Relaxed structures: KMgScN2

In KMgScN2, one Mg atom in 8 was replaced by In, Sb or Bi. All runs used one cell of 40 atoms, in which the atoms and the lattice relaxed.

In substituting for Mg in KMgScN2 (P-4m2), 1 in 8, relaxed in PBEsol:
{"group": "I-42m", "cell": {"a": 11.099, "c": 12.574}, "sites": [["In", "2a", 0, 0, 0], ["K", "4d", 0, 0.5, 0.25], ["K", "4e", 0, 0, 0.2564], ["K", "8i", 0.2482, 0.2482, 0.2513], ["Mg", "2b", 0, 0, 0.5], ["Mg", "4c", 0, 0.5, 0], ["Mg", "8i", 0.2489, 0.2489, 0.5018], ["N", "8i", 0.125, 0.125, 0.4359], ["N", "8i", 0.128, 0.128, 0.9306], ["N", "16j", 0.1245, 0.3747, 0.0644], ["Sc", "8f", 0, 0.2535, 0], ["Sc", "8g", 0, 0.2498, 0.5]]}

Sb substituting for Mg in KMgScN2 (P-4m2), 1 in 8, spin-polarized, relaxed in PBEsol:
40
Lattice="-6.3308 -8.0416 0 -6.3262 8.0379 0 -6.3285 -0.0018 -7.7228" pbc="T T T"
N -13.675 -5.598 -7.717
Mg -12.569 -3.807 -7.717
K -9.397 -3.748 -7.717
K -15.652 -3.393 -7.717
N -13.395 -1.916 -7.717
Sb -7.135 -0.125 -7.717
Mg -12.705 0.019 -7.717
K -16.062 0.4 -7.717
K -9.946 1.491 -7.717
N -13.481 1.987 -7.717
Mg -12.527 3.845 -7.717
N -13.253 5.769 -7.717
N -5.797 0.081 -6.088
Sc -12.689 -5.859 -5.911
N -11.771 -3.929 -5.79
N -11.715 3.873 -5.782
Sc -12.315 5.919 -5.838
Sc -12.614 -1.925 -5.726
N -11.885 0.055 -5.71
Sc -12.72 1.975 -5.72
K -9.415 -0.97 -4.678
N -6.921 -1.992 -4.001
Mg -6.375 0.063 -4.009
N -7.098 2.072 -3.965
Mg -12.62 -3.996 -3.857
K -9.616 3.146 -3.935
Mg -12.618 4.043 -3.854
K -9.619 -4.894 -3.776
N -13.249 -1.994 -3.71
Mg -12.704 0.061 -3.702
N -13.427 2.07 -3.746
K -9.412 7.069 -3.033
Sc -6.285 -1.923 -1.985
N -5.557 0.057 -2.001
Sc -6.391 1.976 -1.991
N -5.443 -3.927 -1.921
Sc -12.318 -2.121 -1.873
N -5.386 3.874 -1.929
Sc -6.36 -5.858 -1.8
N -12.126 0.079 -1.623

Bi substituting for Mg in KMgScN2 (P-4m2), 1 in 8, relaxed in PBEsol:
40
Lattice="-6.6419 -7.5317 1.0001 -6.6419 7.5317 1.0001 -5.3927 0 -7.1833" pbc="T T T"
Mg -11.904 0.002 -5.964
Mg -11.838 -3.852 -5.949
Mg -11.838 3.856 -5.949
Sc -6.035 -1.837 -4.863
Bi -17.919 0.002 -4.854
Sc -6.035 1.841 -4.863
N -5.105 0.002 -4.558
Sc -12.636 -1.924 -4.023
Sc -12.636 1.928 -4.023
N -11.768 0.002 -3.902
N -11.759 -3.827 -3.828
N -11.759 3.831 -3.828
K -9.092 -3.76 -3.358
K -9.092 3.764 -3.358
K -9.139 0.002 -3.321
N -6.967 -1.898 -2.953
N -6.967 1.902 -2.953
Mg -5.928 -3.767 -2.873
Mg -5.928 3.771 -2.873
Mg -5.993 0.002 -2.729
K -15.708 0.002 -2.249
N -13.593 -1.895 -2.071
N -13.593 1.899 -2.071
Mg -12.589 0.002 -2.025
Sc -6.55 -5.696 -0.993
Sc -6.55 5.7 -0.993
N -5.663 -3.833 -0.757
Sc -6.551 -1.929 -0.837
Sc -6.551 1.933 -0.837
N -5.663 3.836 -0.757
N -5.689 0.002 -0.688
K -2.959 0.002 -0.24
N -12.201 0.002 -0.025
K -9.563 0.002 0.547
K -9.662 -3.773 0.67
K -9.662 3.777 0.67
N -7.521 -1.958 1.048
N -7.521 1.962 1.048
N -7.351 -5.815 1.078
N -7.351 5.819 1.078
